Relaxed point defects in HgCd16Mg7Zn8O32 (C2/m)

Each is one defect in a periodic cell, named by the atoms that it adds and removes. Nearby atoms may have rearranged, and its site needn't be the most stable one. Unless it was free, the lattice is the bulk crystal's, which may come from another functional.

Cd in place of one O atom (Cd33Hg2Mg14O63Zn16, charge +2), loosely relaxed in r2SCAN:
128
Lattice="-6.3559 6.3735 -9.0026 -6.3559 -6.3735 -9.0026 -12.7401 0 0.0199" pbc="T T T"
Cd -22.261 -0.002 -17.984
Cd -12.823 -0.002 -17.977
Cd -14.337 -1.575 -15.766
Cd -14.334 1.571 -15.769
O -22.217 0.001 -15.669
O -18.955 -0.001 -15.651
Zn -17.503 1.593 -15.741
O -16.036 -0.003 -15.646
Cd -11.677 -0.001 -15.579
O -11.042 -1.581 -13.888
O -11.04 1.574 -13.887
O -17.538 -1.447 -13.552
O -17.537 1.444 -13.553
Cd -19.082 -3.178 -13.48
Cd -15.928 -3.19 -13.484
Cd -9.531 -3.186 -13.482
Mg -22.148 0.001 -13.533
Mg -19.084 -0.001 -13.492
Mg -15.998 -0.001 -13.491
Cd -19.082 3.176 -13.481
Cd -15.926 3.184 -13.483
Cd -9.532 3.184 -13.482
O -14.476 -1.563 -13.424
O -20.663 -1.459 -13.402
O -20.662 1.46 -13.403
O -14.474 1.557 -13.434
Hg -12.838 -0.004 -13.235
O -9.56 0 -11.469
Zn -20.692 -1.595 -11.261
O -19.257 -0.001 -11.334
O -15.807 -0.002 -11.338
Zn -20.694 1.593 -11.26
Cd -17.508 -4.768 -11.202
Zn -8.005 -4.759 -11.219
O -12.83 -3.131 -11.181
Cd -17.521 -1.583 -11.228
Zn -14.383 -1.636 -11.155
Cd -11.132 -1.616 -11.243
Cd -17.522 1.58 -11.227
Cd -11.133 1.617 -11.239
O -12.832 3.136 -11.179
Cd -17.508 4.762 -11.202
Zn -8.006 4.755 -11.219
O -19.206 -3.204 -11.136
O -15.807 -3.188 -11.107
O -9.443 -3.171 -11.148
O -12.934 0.011 -11.092
Zn -14.379 1.633 -11.149
O -19.205 3.201 -11.135
O -15.805 3.179 -11.104
O -9.445 3.168 -11.147
O -14.307 -4.634 -9.102
O -7.993 -4.615 -9.084
Mg -6.427 -3.135 -9.054
O -14.301 -1.728 -9.056
O -7.978 -1.705 -9.127
O -7.979 1.702 -9.125
Mg -6.429 3.134 -9.053
O -14.307 4.63 -9.1
O -7.993 4.613 -9.082
Mg -12.71 -3.184 -8.996
Mg -9.568 -3.187 -9.002
Mg -15.83 -3.136 -9.033
Cd -15.892 -0.001 -8.984
Cd -9.553 -0.001 -9.034
Cd -6.382 -0.001 -9.021
O -14.301 1.725 -9.049
Mg -15.832 3.134 -9.031
Mg -12.71 3.183 -8.992
Mg -9.567 3.185 -9.002
O -17.499 -4.593 -8.856
O -11.156 -4.639 -8.936
O -17.512 -1.708 -8.874
O -11.107 -1.748 -8.933
Cd -12.686 -0.002 -8.942
O -17.514 1.705 -8.87
O -11.108 1.747 -8.927
O -17.498 4.589 -8.855
O -11.156 4.638 -8.936
Zn -17.423 -4.053 -6.91
O -9.647 -3.217 -6.874
O -6.364 -3.104 -6.885
O -15.854 -3.027 -6.899
O -15.853 3.025 -6.898
O -6.368 3.104 -6.883
O -9.648 3.212 -6.873
Zn -17.424 4.047 -6.909
Cd -14.271 -4.753 -6.753
O -12.585 -3.175 -6.832
Zn -11.074 -1.633 -6.77
Cd -8.007 -1.568 -6.752
O -12.503 -0.003 -6.766
Zn -11.075 1.629 -6.77
Cd -8.008 1.564 -6.752
O -12.585 3.172 -6.829
Cd -14.272 4.751 -6.752
Cd -14.227 -1.543 -6.713
Zn -4.759 -1.41 -6.736
Zn -4.758 1.408 -6.736
Cd -14.226 1.539 -6.711
Zn -11.148 4.777 -6.737
O -15.986 -0.002 -6.596
O -9.656 -0.002 -6.645
O -6.27 -0.001 -6.646
O -11.007 -1.554 -4.582
O -4.806 -1.457 -4.601
O -11.006 1.546 -4.582
O -4.805 1.452 -4.602
Cd -6.408 -3.152 -4.495
Mg -9.515 -0.003 -4.475
Mg -6.399 -0.003 -4.471
Mg -3.215 -0.002 -4.463
Cd -6.408 3.145 -4.494
O -7.95 -1.443 -4.39
Hg -12.718 -0.002 -4.429
O -7.95 1.438 -4.391
O -14.46 -1.548 -4.343
O -14.459 1.547 -4.343
Cd -4.805 -1.593 -2.252
O -9.493 -0.004 -2.317
O -6.504 -0.001 -2.338
O -3.105 -0.002 -2.338
Cd -4.805 1.591 -2.253
Zn -7.983 -1.581 -2.235
Zn -7.982 1.573 -2.238
O -12.899 -0.001 -2.113
Cd -6.382 -0.001 0.009
Cd -3.245 -0.002 0.001

Cd in place of one O atom (Cd33Hg2Mg14O63Zn16, charge +4), loosely relaxed in r2SCAN:
128
Lattice="-6.3559 6.3735 -9.0026 -6.3559 -6.3735 -9.0026 -12.7401 0 0.0199" pbc="T T T"
Cd -11.366 -0.022 -15.8
O -21.989 0.005 -15.638
O -18.868 0 -15.645
O -15.961 0.002 -15.612
O -11.066 -1.545 -13.967
O -11.057 1.522 -13.968
Cd -22.258 -3.162 -13.466
Cd -19.071 -3.193 -13.458
Cd -15.933 -3.193 -13.461
O -17.52 -1.456 -13.538
Mg -22.077 0.003 -13.527
Mg -19.055 0 -13.47
Hg -12.81 -0.001 -13.502
O -17.521 1.454 -13.537
Cd -19.071 3.192 -13.457
Cd -15.932 3.19 -13.46
Cd -9.522 3.161 -13.487
O -20.634 -1.473 -13.358
O -14.462 -1.539 -13.377
Mg -16.01 0 -13.446
O -20.634 1.477 -13.359
O -14.46 1.543 -13.376
O -9.539 -0.001 -11.48
Cd -11.139 -1.601 -11.268
Zn -7.957 -1.596 -11.257
O -19.228 -0.002 -11.294
O -15.831 0 -11.306
O -12.876 0.002 -11.257
Cd -11.138 1.599 -11.263
Zn -7.958 1.593 -11.258
Cd -17.512 -4.785 -11.185
Zn -8.014 -4.75 -11.245
O -9.454 -3.172 -11.158
O -12.831 -3.14 -11.191
Cd -17.531 -1.603 -11.197
Zn -14.365 -1.608 -11.187
Cd -17.531 1.6 -11.194
Zn -14.361 1.603 -11.185
O -12.83 3.14 -11.191
O -9.456 3.171 -11.16
Cd -17.513 4.782 -11.183
Zn -8.012 4.751 -11.245
O -19.197 -3.235 -11.087
O -15.842 -3.199 -11.072
O -19.195 3.232 -11.084
O -15.843 3.198 -11.068
O -14.297 -4.621 -9.116
O -8.021 -4.642 -9.065
O -14.29 -1.708 -9.088
O -7.987 -1.714 -9.119
O -14.288 1.701 -9.086
O -7.991 1.71 -9.12
O -14.295 4.619 -9.117
O -8.024 4.642 -9.07
Mg -12.696 -3.17 -9.015
Mg -9.598 -3.175 -9.011
Mg -6.481 -3.155 -9.027
Mg -15.776 -3.115 -9.01
O -11.115 -1.739 -8.958
Cd -15.894 -0.003 -8.992
Cd -12.687 -0.003 -9.032
Cd -9.566 -0.003 -9.042
Cd -6.387 -0.001 -9.009
O -11.116 1.738 -8.953
Mg -15.766 3.108 -9.01
Mg -12.695 3.169 -9.012
Mg -9.599 3.174 -9.01
Mg -6.49 3.154 -9.027
O -11.158 -4.634 -8.935
O -11.158 4.633 -8.935
O -17.525 -1.773 -8.794
O -17.527 1.778 -8.786
O -17.617 -4.781 -8.671
O -17.628 4.793 -8.654
O -9.698 -3.194 -6.865
O -6.5 -3.211 -6.859
O -15.822 -3.055 -6.899
O -15.81 3.061 -6.908
O -9.699 3.191 -6.866
O -6.517 3.21 -6.864
Zn -17.479 -3.91 -6.843
O -12.579 -3.156 -6.837
Zn -11.087 -1.608 -6.78
O -12.496 -0.004 -6.821
Zn -11.09 1.605 -6.78
O -12.58 3.153 -6.836
Zn -17.484 3.866 -6.841
Cd -8.091 4.763 -6.75
Zn -11.162 -4.751 -6.732
Cd -8.085 -4.761 -6.749
Cd -14.195 -4.723 -6.744
Cd -8.029 -1.558 -6.747
Cd -14.208 -1.54 -6.726
Zn -17.466 -1.365 -6.717
O -6.278 -0.004 -6.654
Zn -17.466 1.346 -6.719
Cd -14.207 1.535 -6.724
Cd -8.032 1.551 -6.746
Cd -14.196 4.728 -6.743
Zn -11.164 4.749 -6.732
O -15.951 -0.002 -6.611
O -9.665 -0.002 -6.641
O -4.8 -1.478 -4.653
O -4.8 1.472 -4.659
O -11.014 -1.55 -4.569
O -11.013 1.545 -4.57
Cd -6.42 -3.14 -4.477
Hg -12.724 -0.001 -4.473
Mg -9.534 -0.002 -4.47
Mg -6.412 -0.001 -4.478
Mg -3.188 -0.001 -4.464
Cd -6.422 3.136 -4.477
O -7.962 -1.442 -4.385
O -7.963 1.44 -4.386
O -14.461 -1.557 -4.349
O -14.461 1.556 -4.349
O -6.487 0 -2.355
O -3.11 0 -2.356
Cd -4.801 -1.593 -2.264
O -9.496 -0.004 -2.305
Cd -4.802 1.593 -2.266
Zn -7.97 -1.59 -2.242
O -12.896 -0.004 -2.16
Zn -7.972 1.585 -2.242
Cd -9.452 0 -0.006
Cd -6.368 0 0.007
Cd -3.293 0 -0.016
Cd -0.214 0.004 -0.035

Cd in place of one O atom (Cd33Hg2Mg14O63Zn16, charge +3, atomic moments summing to 0.8 μB), loosely relaxed in r2SCAN:
128
Lattice="-6.3559 6.3735 -9.0026 -6.3559 -6.3735 -9.0026 -12.7401 0 0.0199" pbc="T T T"
Cd -14.395 1.59 -15.751
O -22.1 -0.001 -15.654
Cd -11.502 -0.002 -15.719
O -18.909 -0.002 -15.648
O -15.988 -0.001 -15.618
O -11.041 -1.573 -13.911
O -11.037 1.565 -13.912
Cd -19.077 -3.187 -13.467
Cd -15.934 -3.195 -13.472
Cd -9.518 -3.178 -13.481
O -17.532 -1.453 -13.543
Mg -22.115 0 -13.529
Mg -19.071 -0.002 -13.476
Mg -16.012 -0.001 -13.457
O -17.532 1.449 -13.543
Cd -19.077 3.184 -13.467
Cd -15.933 3.191 -13.471
Cd -9.518 3.175 -13.482
O -14.479 -1.558 -13.368
O -20.644 -1.466 -13.38
Hg -12.829 -0.003 -13.445
O -20.644 1.466 -13.38
O -14.478 1.556 -13.37
O -9.54 -0.001 -11.471
Cd -11.139 -1.606 -11.271
Zn -7.96 -1.594 -11.267
O -19.242 -0.002 -11.307
O -15.834 -0.002 -11.312
Cd -11.139 1.606 -11.268
Zn -7.96 1.59 -11.267
Cd -17.513 -4.779 -11.188
Zn -8.01 -4.752 -11.231
O -9.449 -3.172 -11.151
O -12.83 -3.147 -11.185
Cd -17.53 -1.597 -11.204
Zn -14.378 -1.625 -11.183
O -12.89 0.004 -11.223
Cd -17.531 1.594 -11.204
Zn -14.376 1.621 -11.181
O -12.831 3.148 -11.184
O -9.45 3.171 -11.152
Cd -17.514 4.776 -11.187
Zn -8.009 4.751 -11.232
O -19.202 -3.219 -11.105
O -15.835 -3.201 -11.081
O -19.202 3.218 -11.104
O -15.835 3.197 -11.079
O -14.3 -4.63 -9.107
O -8.007 -4.635 -9.073
O -14.296 -1.717 -9.085
O -7.982 -1.711 -9.119
O -14.296 1.713 -9.081
O -7.984 1.708 -9.119
O -14.3 4.626 -9.106
O -8.007 4.632 -9.073
Mg -12.701 -3.178 -9.011
Mg -9.584 -3.181 -9.007
Mg -15.802 -3.132 -9.016
Mg -6.458 -3.149 -9.034
O -11.112 -1.743 -8.953
Cd -15.893 -0.001 -8.99
Cd -12.691 -0.002 -9.019
Cd -9.562 -0.002 -9.043
Cd -6.385 -0.001 -9.013
Mg -15.802 3.128 -9.015
Mg -6.46 3.148 -9.034
Mg -12.702 3.176 -9.009
Mg -9.584 3.179 -9.007
O -11.155 -4.639 -8.933
O -11.114 1.742 -8.95
O -11.154 4.637 -8.933
O -17.563 -4.693 -8.752
O -17.521 -1.745 -8.812
O -17.523 1.744 -8.813
O -17.565 4.696 -8.748
Zn -17.456 -3.951 -6.859
O -9.675 -3.207 -6.869
O -6.457 -3.178 -6.865
O -15.824 -3.045 -6.902
O -15.828 3.038 -6.905
O -9.677 3.201 -6.869
O -6.46 3.175 -6.865
Zn -17.458 3.948 -6.855
O -12.581 -3.164 -6.836
Zn -11.08 -1.619 -6.782
O -12.496 -0.004 -6.815
Zn -11.082 1.613 -6.783
O -12.582 3.16 -6.835
Zn -11.158 -4.762 -6.732
Cd -14.232 -4.742 -6.746
Cd -8.018 -1.561 -6.749
Cd -14.21 -1.541 -6.728
Zn -17.471 -1.373 -6.714
O -6.271 -0.001 -6.65
Zn -17.47 1.37 -6.716
Cd -14.21 1.537 -6.727
Cd -8.019 1.558 -6.749
Cd -14.234 4.738 -6.745
Zn -11.159 4.759 -6.732
Cd -8.042 4.779 -6.748
O -15.954 -0.002 -6.604
O -9.66 -0.002 -6.644
O -11.012 -1.549 -4.576
O -4.799 -1.466 -4.637
O -11.011 1.543 -4.577
O -4.799 1.459 -4.638
Cd -6.412 -3.144 -4.48
Hg -12.721 -0.001 -4.463
Mg -9.524 -0.002 -4.472
Mg -6.404 -0.002 -4.476
Mg -3.196 -0.001 -4.462
Cd -6.412 3.138 -4.481
O -7.956 -1.441 -4.389
O -7.956 1.439 -4.389
O -14.456 -1.551 -4.345
O -14.455 1.55 -4.345
Cd -4.8 -1.593 -2.26
O -9.494 -0.004 -2.31
O -6.492 -0.002 -2.349
O -3.108 -0.001 -2.348
Cd -4.801 1.592 -2.26
Zn -7.977 -1.584 -2.238
Zn -7.977 1.578 -2.239
O -12.898 -0.002 -2.145
Cd -9.495 -0.001 0.009
Cd -6.372 -0.002 0.008
Cd -3.27 -0.001 -0.004
Cd -0.167 0 -0.014

Zn in place of one O atom (Cd32Hg2Mg14O63Zn17, charge +2), loosely relaxed in r2SCAN:
128
Lattice="-6.3559 6.3735 -9.0026 -6.3559 -6.3735 -9.0026 -12.7401 0 0.0199" pbc="T T T"
Cd -15.923 -0.002 -17.995
Cd -12.715 0 -17.796
Cd -14.32 -1.587 -15.755
Cd -14.318 1.583 -15.759
O -22.257 -0.001 -15.692
O -18.961 -0.001 -15.657
O -16.015 -0.003 -15.645
Zn -11.443 0 -15.347
O -11.037 -1.534 -13.935
O -11.033 1.528 -13.936
O -17.542 -1.444 -13.561
O -17.541 1.44 -13.562
Cd -19.094 -3.179 -13.482
Cd -9.543 -3.185 -13.484
Mg -22.119 0.001 -13.504
Mg -19.086 -0.001 -13.503
Mg -15.999 -0.001 -13.503
Cd -19.092 3.177 -13.482
Cd -9.543 3.182 -13.483
O -14.476 -1.575 -13.432
O -20.673 -1.46 -13.416
O -20.672 1.46 -13.417
O -14.474 1.569 -13.443
Hg -12.86 -0.005 -13.329
O -9.562 -0.001 -11.467
O -15.797 -0.002 -11.354
Zn -20.689 -1.612 -11.256
O -19.271 -0.001 -11.343
Zn -20.69 1.609 -11.254
Cd -17.521 -4.778 -11.205
Zn -7.981 -4.775 -11.177
O -12.828 -3.133 -11.188
Cd -17.522 -1.583 -11.242
Zn -14.38 -1.636 -11.164
Cd -11.14 -1.611 -11.235
Cd -17.523 1.579 -11.241
Zn -14.378 1.634 -11.161
Cd -11.14 1.612 -11.23
O -12.829 3.139 -11.188
Cd -17.522 4.774 -11.207
Zn -7.98 4.776 -11.177
O -19.212 -3.197 -11.139
O -15.805 -3.191 -11.12
O -9.445 -3.169 -11.145
O -12.919 0.013 -11.144
O -19.212 3.196 -11.138
O -15.804 3.182 -11.118
O -9.445 3.166 -11.144
O -14.307 -4.629 -9.1
Mg -6.424 -3.136 -9.057
O -14.312 -1.727 -9.064
O -7.978 -1.706 -9.126
O -14.312 1.723 -9.057
O -7.979 1.704 -9.123
Mg -6.425 3.134 -9.056
O -14.306 4.626 -9.1
O -7.974 -4.62 -9.048
Mg -12.714 -3.181 -8.995
Mg -9.566 -3.185 -8.992
Mg -15.842 -3.134 -9.041
Cd -15.901 -0.002 -8.983
Cd -12.703 -0.003 -8.964
Cd -9.556 -0.001 -9.034
Cd -6.382 -0.002 -9.02
Mg -15.844 3.132 -9.039
Mg -12.715 3.179 -8.992
Mg -9.565 3.185 -8.992
O -7.972 4.619 -9.047
O -17.484 -4.577 -8.891
O -11.15 -4.64 -8.933
O -17.517 -1.711 -8.901
O -11.113 -1.743 -8.928
O -17.518 1.708 -8.899
O -11.115 1.743 -8.922
O -17.483 4.573 -8.892
O -11.15 4.639 -8.932
Zn -17.451 -4.152 -6.949
O -9.655 -3.211 -6.868
O -6.34 -3.098 -6.881
O -15.913 -3.035 -6.891
O -15.916 3.031 -6.891
O -6.342 3.096 -6.879
O -9.656 3.205 -6.867
Zn -17.451 4.151 -6.948
Cd -14.287 -4.753 -6.763
O -12.599 -3.176 -6.834
Zn -11.092 -1.623 -6.766
Cd -8.001 -1.572 -6.754
O -12.529 -0.005 -6.771
Zn -11.095 1.616 -6.766
Cd -8.001 1.567 -6.753
O -12.599 3.172 -6.832
Cd -14.288 4.749 -6.762
Zn -11.142 -4.778 -6.746
Cd -14.252 -1.547 -6.712
Zn -4.762 -1.441 -6.737
Zn -4.76 1.437 -6.738
Cd -14.252 1.543 -6.71
Zn -11.143 4.774 -6.746
O -16.004 -0.003 -6.596
O -9.661 -0.002 -6.644
O -6.258 -0.001 -6.648
O -11.024 -1.546 -4.583
O -4.804 -1.46 -4.581
O -11.022 1.539 -4.584
O -4.804 1.453 -4.582
Cd -9.577 -3.182 -4.487
Cd -6.405 -3.149 -4.503
Mg -9.522 -0.004 -4.478
Mg -6.398 -0.004 -4.476
Mg -3.212 -0.002 -4.461
Cd -6.405 3.144 -4.502
Cd -9.578 3.178 -4.486
O -7.953 -1.441 -4.399
Hg -12.733 -0.003 -4.393
O -7.953 1.435 -4.399
O -14.457 -1.548 -4.333
O -14.456 1.546 -4.333
O -9.491 -0.005 -2.326
O -6.508 -0.001 -2.337
O -3.089 -0.001 -2.329
Zn -7.988 -1.582 -2.248
Cd -4.795 -1.587 -2.241
Zn -7.988 1.574 -2.247
Cd -4.796 1.586 -2.241
O -12.893 0.001 -2.011
Cd -9.543 -0.002 0.004
Cd -6.378 -0.001 0.009

Zn in place of one O atom (Cd32Hg2Mg14O63Zn17, charge +4), relaxed in r2SCAN:
128
Lattice="-6.3559 6.3735 -9.0026 -6.3559 -6.3735 -9.0026 -12.7401 0 0.0199" pbc="T T T"
Cd -14.199 -1.52 -15.752
O -12.495 0.045 -15.793
Cd -20.774 -1.503 -15.74
O -22.354 0.066 -15.616
Zn -17.471 -0.858 -15.527
O -15.831 0.135 -15.484
O -18.889 0.426 -15.394
O -10.984 -1.521 -13.596
O -17.509 -1.26 -13.573
O -10.984 1.585 -13.568
Cd -9.548 -3.175 -13.503
Cd -19.1 -3.143 -13.487
Hg -12.689 0.049 -13.479
Mg -9.532 0.033 -13.486
O -20.691 -1.426 -13.401
Mg -15.704 -0.091 -13.385
Mg -19.283 -0.042 -13.388
O -14.383 -1.578 -13.313
O -20.627 1.521 -13.348
O -14.504 1.599 -13.326
O -19.151 0.072 -11.366
O -15.875 0.085 -11.361
Zn -14.315 -4.746 -11.261
Cd -11.138 -4.749 -11.255
O -9.434 0.039 -11.34
Cd -17.501 -4.737 -11.243
Zn -7.992 -4.713 -11.205
O -19.195 -3.153 -11.18
Cd -17.495 -1.565 -11.235
Zn -14.317 -1.649 -11.179
Cd -11.131 -1.568 -11.245
Zn -7.973 -1.608 -11.237
O -12.894 0.069 -11.169
Zn -20.655 1.609 -11.237
Zn -14.385 1.636 -11.191
Cd -11.12 1.632 -11.178
Cd -17.5 1.653 -11.166
O -19.166 3.214 -11.189
Cd -11.142 4.814 -11.188
O -15.812 -3.174 -11.148
O -12.831 -3.152 -11.138
O -9.424 -3.144 -11.118
O -15.819 3.234 -11.12
O -12.815 3.213 -11.104
O -9.456 3.223 -11.071
O -14.32 -4.61 -9.063
O -7.96 -4.591 -9.057
O -14.352 -1.718 -9.082
O -7.919 -1.717 -9.087
O -7.861 1.702 -9.121
O -14.394 1.759 -9.064
Mg -9.236 3.147 -9.082
Mg -13.019 3.222 -9.1
O -14.369 4.722 -9.08
O -7.902 4.664 -9.098
Cd -19.07 -6.32 -8.972
Cd -15.947 -6.314 -9
Cd -12.791 -6.296 -9.001
Cd -9.487 -6.325 -8.976
Mg -19.071 -3.16 -8.994
Mg -15.934 -3.154 -8.997
Mg -9.509 -3.151 -9.033
Mg -12.767 -3.135 -9.038
Cd -19.057 -0.004 -8.983
Cd -15.935 0.009 -8.974
Cd -12.759 0.021 -8.994
Cd -9.487 -0.005 -9.021
Mg -19.025 3.216 -8.954
Mg -15.973 3.218 -8.959
O -17.487 -4.584 -8.926
O -11.147 -4.615 -8.941
O -17.507 -1.707 -8.913
O -11.107 -1.698 -8.919
O -17.504 1.753 -8.888
O -17.487 4.665 -8.916
O -11.093 1.835 -8.734
O -11.192 4.841 -8.613
Zn -11.133 3.305 -7.344
Zn -11.175 -4.529 -6.943
O -16.052 -3.139 -6.851
O -16.046 3.209 -6.853
O -9.337 3.208 -6.904
Zn -17.463 -4.709 -6.764
O -9.678 -3.21 -6.843
O -6.215 -3.178 -6.822
O -12.642 -3.091 -6.814
Zn -11.107 -1.688 -6.809
O -12.648 -0.067 -6.794
O -6.215 3.227 -6.839
O -12.907 3.255 -6.809
Zn -17.469 4.775 -6.758
Cd -14.378 -4.686 -6.723
Cd -7.887 -4.7 -6.734
Cd -14.393 -1.578 -6.74
Cd -7.871 -1.618 -6.75
Zn -4.762 -1.561 -6.723
Zn -11.068 1.043 -6.651
Cd -14.405 1.581 -6.719
Cd -7.84 1.554 -6.736
Zn -4.759 1.62 -6.731
O -9.535 -0.114 -6.63
O -16.037 0.014 -6.599
O -6.202 -0.003 -6.644
O -10.993 1.584 -4.724
O -11.042 -1.6 -4.626
O -4.795 1.456 -4.56
Cd -12.808 -3.104 -4.481
Cd -9.499 -3.104 -4.464
Cd -3.207 -3.141 -4.459
O -4.803 -1.429 -4.531
Mg -9.412 0.006 -4.464
Mg -6.335 0.01 -4.472
Mg -3.253 0.019 -4.464
Cd -9.515 3.188 -4.508
Cd -6.332 3.18 -4.494
Cd -6.335 -3.149 -4.449
O -7.912 -1.442 -4.392
Hg -12.758 0.028 -4.431
O -7.913 1.453 -4.402
O -14.49 -1.514 -4.331
O -14.467 1.573 -4.345
O -9.481 0.042 -2.383
O -6.495 0.006 -2.304
O -3.108 0.015 -2.291
Cd -11.152 -1.544 -2.217
Zn -7.986 -1.518 -2.25
Zn -1.636 -1.533 -2.205
O -12.907 0.061 -2.158

Zn in place of one O atom (Cd32Hg2Mg14O63Zn17, charge +3, atomic moments summing to 0.8 μB), loosely relaxed in r2SCAN:
128
Lattice="-6.3559 6.3735 -9.0026 -6.3559 -6.3735 -9.0026 -12.7401 0 0.0199" pbc="T T T"
Cd -12.748 0 -17.868
O -22.144 -0.002 -15.682
O -18.928 -0.001 -15.651
O -15.983 0 -15.616
Zn -11.256 -0.001 -15.338
O -11.026 -1.52 -13.943
O -11.024 1.511 -13.942
O -17.536 -1.452 -13.554
O -17.536 1.448 -13.555
Cd -19.086 -3.193 -13.475
Cd -9.53 -3.186 -13.484
Mg -22.057 -0.001 -13.461
Mg -19.068 -0.002 -13.488
Mg -16.02 -0.001 -13.467
Hg -12.886 -0.003 -13.464
Cd -19.089 3.19 -13.476
Cd -9.529 3.183 -13.486
O -14.481 -1.573 -13.379
O -20.651 -1.47 -13.393
O -20.652 1.468 -13.393
O -14.481 1.572 -13.38
O -9.535 -0.002 -11.451
Cd -11.142 -1.604 -11.257
O -19.253 -0.003 -11.319
O -15.821 -0.002 -11.328
Cd -11.141 1.605 -11.253
Zn -7.944 1.617 -11.254
Cd -17.525 -4.786 -11.206
Zn -7.989 -4.776 -11.2
O -12.827 -3.148 -11.193
Zn -20.685 -1.62 -11.235
Cd -17.527 -1.595 -11.221
Zn -14.377 -1.631 -11.183
O -12.882 0.005 -11.236
Cd -17.529 1.591 -11.222
Zn -14.377 1.627 -11.18
O -12.829 3.15 -11.192
Cd -17.527 4.784 -11.207
Zn -7.988 4.776 -11.202
O -19.209 -3.211 -11.119
O -15.829 -3.203 -11.105
O -9.449 -3.173 -11.148
O -19.209 3.21 -11.119
O -15.83 3.199 -11.103
O -9.45 3.171 -11.15
O -14.305 -4.628 -9.102
O -14.308 -1.72 -9.086
O -7.981 -1.716 -9.113
O -14.309 1.714 -9.081
O -7.983 1.712 -9.113
O -14.305 4.624 -9.101
O -7.975 -4.65 -9.042
Mg -12.709 -3.176 -9.007
Mg -9.581 -3.18 -9
Mg -15.824 -3.135 -9.032
Mg -6.448 -3.148 -9.047
Cd -15.901 -0.003 -8.987
Cd -12.708 -0.002 -9.017
Cd -9.561 -0.001 -9.036
Cd -6.383 -0.002 -9.012
Mg -15.824 3.129 -9.031
Mg -6.449 3.146 -9.047
Mg -12.71 3.173 -9.007
Mg -9.58 3.178 -9
O -7.975 4.647 -9.044
O -11.149 -4.642 -8.927
O -17.525 -1.74 -8.852
O -11.119 -1.74 -8.949
O -17.528 1.738 -8.854
O -11.12 1.739 -8.945
O -11.148 4.641 -8.927
O -17.528 -4.646 -8.83
O -17.528 4.645 -8.829
Zn -17.474 -4.096 -6.926
O -9.683 -3.195 -6.867
O -6.414 -3.17 -6.859
O -15.899 -3.046 -6.888
O -15.902 3.037 -6.892
O -9.685 3.191 -6.867
O -6.416 3.169 -6.861
Zn -17.474 4.094 -6.924
Cd -14.249 -4.732 -6.754
O -12.6 -3.157 -6.838
Zn -11.1 -1.603 -6.784
Cd -8.007 -1.563 -6.752
O -12.525 -0.005 -6.812
Zn -11.101 1.598 -6.783
Cd -8.008 1.561 -6.751
O -12.601 3.154 -6.838
Cd -14.25 4.728 -6.753
Zn -11.166 -4.756 -6.74
Cd -8.035 -4.76 -6.744
Cd -14.24 -1.543 -6.726
Zn -17.474 -1.417 -6.724
O -6.255 0 -6.653
Zn -17.473 1.417 -6.724
Cd -14.238 1.537 -6.724
Zn -11.167 4.753 -6.74
Cd -8.039 4.757 -6.745
O -15.978 -0.001 -6.606
O -9.66 -0.002 -6.649
O -11.028 -1.54 -4.584
O -4.799 -1.468 -4.616
O -11.028 1.533 -4.584
O -4.798 1.461 -4.616
Cd -9.587 -3.169 -4.48
Cd -6.408 -3.136 -4.491
Mg -9.529 -0.002 -4.478
Mg -6.4 -0.002 -4.482
Mg -3.199 -0.002 -4.467
Cd -6.408 3.132 -4.491
Cd -9.588 3.165 -4.48
O -7.96 -1.438 -4.401
Hg -12.74 -0.002 -4.431
O -7.959 1.436 -4.4
O -14.454 -1.549 -4.341
O -14.455 1.549 -4.341
Cd -4.794 -1.587 -2.251
O -9.491 -0.003 -2.32
O -6.498 -0.002 -2.347
O -3.095 -0.001 -2.342
Zn -7.986 -1.578 -2.245
Zn -7.985 1.573 -2.245
Cd -4.795 1.584 -2.25
O -12.899 0 -2.058
Cd -9.514 -0.001 0.001
Cd -6.377 -0.002 0.007
Cd -3.236 -0.001 -0.001
